Relaxed point defects in CdBePo2 (I-42d)

Each is one defect in a periodic cell, named by the atoms that it adds and removes. Nearby atoms may have rearranged, and its site needn't be the most stable one. Unless it was free, the lattice is the bulk crystal's, which may come from another functional.

One interstitial H atom (Be12Cd12HPo24, charge +1), loosely relaxed in r2SCAN+rVV10:
49
Lattice="-9.508 3.1693 -6.0882 -3.1693 9.508 6.0882 3.1693 9.508 -6.0882" pbc="T T T"
Cd -6.323 9.467 -9.123
Be -3.097 12.576 -9.062
Cd -6.739 16.132 -8.745
Po -7.922 7.573 -7.614
Po -4.754 11.367 -7.603
Po -7.97 13.871 -7.563
Be -6.272 6.341 -6.164
Cd -9.48 9.488 -6.103
Cd -3.176 9.474 -6.072
Be -6.313 12.645 -6.077
Be -0.023 12.62 -6.08
Be -6.343 18.993 -6.078
Cd -3.152 15.786 -6.033
Po -7.439 4.498 -4.765
Po -5.066 7.873 -4.563
Po -7.605 11.06 -4.574
Po -1.289 11.062 -4.557
Po -5.062 14.225 -4.552
Po -7.614 17.401 -4.573
Po 1.246 7.853 -4.529
H -8.454 5.619 -3.788
Cd -3.154 6.296 -3.056
Be -6.337 9.478 -3.08
Be -0.039 9.467 -3.062
Cd -9.509 12.64 -3.074
Be -6.327 15.83 -3.064
Be -0.039 15.846 -3.057
Cd -3.166 12.651 -3.026
Cd -3.171 18.979 -2.99
Po -7.899 14.517 -1.557
Po -1.587 1.883 -1.513
Po -4.738 4.422 -1.506
Po -7.87 8.219 -1.475
Po -1.594 8.189 -1.522
Po -11.08 10.747 -1.536
Po -4.755 10.74 -1.539
Po -1.582 14.545 -1.521
Po -4.766 17.089 -1.506
Cd -0.134 18.88 -0.078
Be -3.183 9.47 -0.017
Cd -6.315 12.635 -0.012
Cd -0.036 12.652 0.036
Be -3.182 15.798 -0.008
Po -1.954 4.79 1.469
Po -4.467 7.926 1.532
Po -1.911 11.044 1.522
Po -8.21 11.053 1.524
Po -4.442 14.216 1.517
Be -3.165 12.636 3.029

One interstitial H atom (Be12Cd12HPo24, charge -1), loosely relaxed in r2SCAN+rVV10:
49
Lattice="-9.508 3.1693 -6.0882 -3.1693 9.508 6.0882 3.1693 9.508 -6.0882" pbc="T T T"
Be -3.214 12.64 -9.168
Cd -6.423 9.381 -9.14
Cd -6.385 15.778 -9.148
Po -4.825 11.369 -7.667
Po -8.016 13.979 -7.571
Po -7.968 7.578 -7.493
Cd 3.009 9.56 -6.161
Be -6.342 6.293 -6.07
Cd -3.24 9.508 -6.107
Be -0.041 12.534 -6.117
Be -6.391 12.663 -6.15
Cd -3.203 15.818 -6.105
Be -6.364 18.995 -6.112
Po -7.662 4.694 -4.599
Po 1.249 7.905 -4.571
Po -7.615 11.046 -4.582
Po -5.099 14.227 -4.595
Po -7.603 17.398 -4.595
Po -5.051 7.862 -4.545
Po -1.339 11.035 -4.544
Be -6.351 9.456 -3.063
Cd -3.199 12.671 -3.062
Be -6.35 15.833 -3.086
Be -0.033 15.826 -3.086
Cd -3.179 6.248 -3.007
Be -0.012 9.474 -3.046
Cd -9.477 12.6 -2.997
Po -1.573 2.01 -1.596
Po -7.964 8.197 -1.558
Po -1.649 14.591 -1.578
Po -4.804 17.17 -1.584
Po -4.806 4.377 -1.515
Po -1.608 8.176 -1.528
Po -11.157 10.77 -1.501
Po -4.771 10.753 -1.541
Po -7.923 14.555 -1.528
Be -3.257 15.901 -0.068
Be -3.214 9.439 -0.038
Cd -6.344 12.642 0.001
Cd -0.077 6.31 0.069
Cd -0.19 12.717 0.124
Po -4.456 14.289 1.441
Po -1.968 4.686 1.518
Po -4.515 7.904 1.512
Po -8.245 11.068 1.503
Po -1.944 10.913 1.579
H -1.357 14.066 1.572
Be -2.271 13.335 2.281
Cd -6.31 9.587 3.128

One interstitial H atom (Be12Cd12HPo24, atomic moments summing to 0.6 μB), loosely relaxed in r2SCAN+rVV10:
49
Lattice="-9.508 3.1693 -6.0882 -3.1693 9.508 6.0882 3.1693 9.508 -6.0882" pbc="T T T"
Cd -6.213 12.612 -12.078
Be -4.084 12.003 -9.85
Cd -6.18 9.715 -9.16
Cd -6.344 15.885 -9.085
Po -7.83 7.727 -7.68
Po -7.897 13.972 -7.578
Po -4.67 11.479 -7.446
Be -6.299 6.427 -6.123
Cd -9.44 9.522 -6.084
Cd -9.482 15.881 -6.053
Cd -3.092 9.489 -6
Be -6.332 12.72 -6.008
Po -7.578 4.899 -4.56
Po -5.01 14.334 -4.555
Po -7.575 17.449 -4.561
Po -4.993 7.936 -4.518
Po 1.236 7.98 -4.543
Po -7.588 11.109 -4.522
Po -1.248 11.155 -4.521
H -8.151 20.763 -4.485
Be -6.3 9.519 -3.012
Be -0.01 9.539 -2.997
Cd -9.5 12.706 -3.035
Cd -3.177 12.718 -3.008
Be -6.307 15.884 -3.027
Cd -3.168 6.316 -2.88
Po -4.703 4.304 -1.597
Po -7.814 8.159 -1.506
Po -1.57 8.268 -1.465
Po -11.006 10.762 -1.538
Po -4.74 10.825 -1.475
Po -7.902 14.602 -1.528
Po -1.562 14.601 -1.496
Po -4.716 17.155 -1.505
Po -1.519 1.924 -1.448
Cd -6.142 6.237 -0.034
Be -9.399 9.444 -0.029
Be -3.159 9.54 0.049
Cd -6.346 12.728 0.043
Be -3.157 15.858 0.044
Be -3.123 3.253 0.057
Po -8.215 11.06 1.484
Po -1.875 11.141 1.549
Po -1.845 4.82 1.555
Po -4.44 7.962 1.562
Po -4.45 14.292 1.567
Be -3.146 6.386 3.073
Cd -6.306 9.583 3.109
Be -3.138 12.72 3.097
